Relaxed structures: P63/mmc BN(0001) on I4/mmm BaO2(110)

7 cells of BN(0001) on 2 of BaO2(110), with [1-100] along [1-11]; the film is strained by +0.1% and −3.9% in the plane and −1.0% along its normal. The learned potential PET-MAD placed the film on the substrate, for up to three pairs of terminations. DFT then relaxed up to 6 Å on each side of the interface, with the rest of the substrate held and the rest of the film rigid, and the same atoms of each slab alone.

The interface (42 B, 14 Ba, 42 N and 28 O atoms), relaxed in r2SCAN+rVV10:
126
Lattice="4.3344 0 0 -2.0397 8.4255 0 0 0 50.4" pbc="T T F"
O 2.243 1.648 7.374
O 1.078 2.562 7.377
Ba -1.019 4.209 7.367
O 1.223 5.861 7.374
O 0.058 6.774 7.377
Ba -2.039 8.422 7.367
O 3.751 0.458 9.984
Ba 1.657 2.102 10.012
O -0.436 3.755 9.978
O 2.731 4.671 9.984
Ba 0.637 6.315 10.012
O -1.456 7.967 9.978
Ba 0 0 12.695
O 2.243 1.646 12.695
O 1.072 2.567 12.695
Ba -1.02 4.213 12.695
O 1.223 5.859 12.695
O 0.052 6.78 12.695
O 3.749 0.461 15.375
Ba 1.657 2.106 15.375
O -0.434 3.752 15.375
O 2.729 4.673 15.375
Ba 0.637 6.319 15.375
O -1.454 7.965 15.375
Ba 0 0 18.055
O 2.243 1.646 18.055
O 1.072 2.567 18.055
Ba -1.02 4.213 18.055
O 1.223 5.859 18.055
O 0.052 6.78 18.055
O -0.439 3.762 20.746
O 2.735 4.678 20.744
O 3.754 0.463 20.752
Ba 1.66 2.111 20.751
Ba 0.638 6.326 20.755
O -1.459 7.974 20.753
Ba 4.329 0.008 23.38
O 2.214 1.648 23.417
O 1.082 2.596 23.356
Ba -1.009 4.237 23.372
O 1.234 5.883 23.389
O 0.059 6.786 23.416
N 0.86 1.577 26.337
B 2.295 1.587 26.303
B 0.15 2.798 26.342
N 3.047 2.803 26.289
N 3.013 0.379 26.498
N 0.896 4 26.509
B 2.33 3.998 26.523
B 0.112 0.394 26.566
N -1.25 5.19 26.716
B 0.188 5.204 26.713
B 0.222 7.612 26.71
B 2.366 6.407 26.8
N -1.215 7.614 26.75
N 0.936 6.403 26.866
B 0.812 1.684 29.718
N 2.246 1.687 29.684
N 0.097 2.899 29.71
B 2.997 2.891 29.739
N 0.06 0.484 29.822
B 2.961 0.48 29.832
B 0.848 4.093 29.878
N 2.282 4.097 29.879
N 0.133 5.295 30.049
B 3.034 5.293 30.026
B -1.264 7.705 29.988
N 0.17 7.714 30.007
B 0.886 6.5 30.072
N 2.319 6.506 30.098
B 0.118 0.466 33.201
N 3.02 0.46 33.2
N 0.871 1.664 33.2
B 2.303 1.67 33.201
B 0.154 2.873 33.201
N 3.057 2.867 33.2
N 0.907 4.071 33.2
B 2.339 4.077 33.201
N -1.242 5.275 33.2
B 0.19 5.281 33.201
N 0.944 6.478 33.2
B 2.376 6.484 33.201
N -1.205 7.682 33.2
B 0.227 7.688 33.201
N 0.114 0.468 36.405
B 3.016 0.462 36.405
B 0.867 1.666 36.405
N 2.299 1.672 36.405
N 0.15 2.875 36.405
B 3.053 2.87 36.405
B 0.904 4.073 36.405
N 2.336 4.079 36.405
B -1.245 5.277 36.405
N 0.187 5.283 36.405
B 0.94 6.481 36.405
N 2.372 6.486 36.405
B -1.209 7.684 36.405
N 0.223 7.69 36.405
B 0.125 0.436 39.701
N 3.027 0.431 39.701
N 0.878 1.634 39.701
B 2.31 1.64 39.701
B 0.162 2.844 39.701
N 3.064 2.838 39.701
N 0.915 4.042 39.701
B 2.347 4.047 39.701
N -1.234 5.245 39.701
B 0.198 5.251 39.701
N 0.951 6.449 39.701
B 2.383 6.455 39.701
N -1.198 7.652 39.701
B 0.234 7.658 39.701
N 0.097 0.467 42.998
B 3 0.462 42.999
B 0.851 1.665 42.999
N 2.282 1.671 42.998
N 0.133 2.874 42.998
B 3.036 2.869 42.999
B 0.887 4.073 42.999
N 2.319 4.078 42.998
B -1.262 5.276 42.999
N 0.17 5.282 42.998
B 0.923 6.48 42.999
N 2.355 6.485 42.998
B -1.226 7.684 42.999
N 0.206 7.689 42.998

The strained slab of P63/mmc BN(0001) alone (42 B and 42 N atoms), relaxed in r2SCAN+rVV10:
84
Lattice="4.3344 0 0 -2.0397 8.4255 0 0 0 30.24" pbc="T T F"
N 3.015 2.828 6.735
N 0.829 1.607 6.765
B 2.264 1.618 6.806
B 0.115 2.829 6.781
N 0.866 4.032 6.919
B 2.302 4.033 6.94
B 0.08 0.417 6.996
N 2.978 0.41 6.987
B 0.153 5.228 7.165
N 3.052 5.219 7.185
N -1.246 7.646 7.239
B 0.189 7.646 7.209
N 0.903 6.429 7.329
B 2.337 6.436 7.286
B 0.819 1.687 10.229
N 2.253 1.69 10.195
N 0.104 2.902 10.195
B 3.005 2.894 10.229
N 0.067 0.49 10.355
B 2.968 0.484 10.357
B 0.855 4.097 10.358
N 2.289 4.102 10.358
N 0.14 5.299 10.536
B 3.041 5.296 10.512
B -1.257 7.71 10.51
N 0.176 7.718 10.53
B 0.892 6.503 10.577
N 2.325 6.509 10.603
B 0.086 0.487 13.724
N 2.989 0.481 13.723
N 0.84 1.685 13.723
B 2.272 1.691 13.724
B 0.123 2.894 13.724
N 3.026 2.888 13.723
N 0.876 4.092 13.723
B 2.308 4.098 13.724
N -1.272 5.296 13.723
B 0.159 5.302 13.724
N 0.913 6.499 13.723
B 2.345 6.505 13.724
N -1.236 7.703 13.723
B 0.196 7.709 13.724
N 0.083 0.489 16.928
B 2.985 0.483 16.928
B 0.836 1.687 16.928
N 2.268 1.693 16.928
N 0.119 2.896 16.928
B 3.022 2.891 16.928
B 0.873 4.094 16.928
N 2.305 4.1 16.928
B -1.276 5.298 16.928
N 0.156 5.303 16.928
B 0.909 6.502 16.928
N 2.341 6.507 16.928
B -1.24 7.705 16.928
N 0.192 7.711 16.928
B 0.094 0.457 20.224
N 2.996 0.452 20.224
N 0.847 1.655 20.224
B 2.28 1.661 20.224
B 0.13 2.865 20.224
N 3.033 2.859 20.224
N 0.884 4.062 20.224
B 2.316 4.068 20.224
N -1.265 5.266 20.224
B 0.167 5.272 20.224
N 0.92 6.47 20.224
B 2.352 6.476 20.224
N -1.229 7.673 20.224
B 0.203 7.679 20.224
N 0.066 0.488 23.521
B 2.969 0.483 23.522
B 0.82 1.686 23.522
N 2.251 1.692 23.521
N 0.102 2.896 23.521
B 3.005 2.89 23.522
B 0.856 4.094 23.522
N 2.288 4.099 23.521
N 0.139 5.303 23.521
B 3.042 5.297 23.522
B 0.892 6.501 23.522
N 2.324 6.506 23.521
B -1.256 7.705 23.522
N 0.175 7.71 23.521
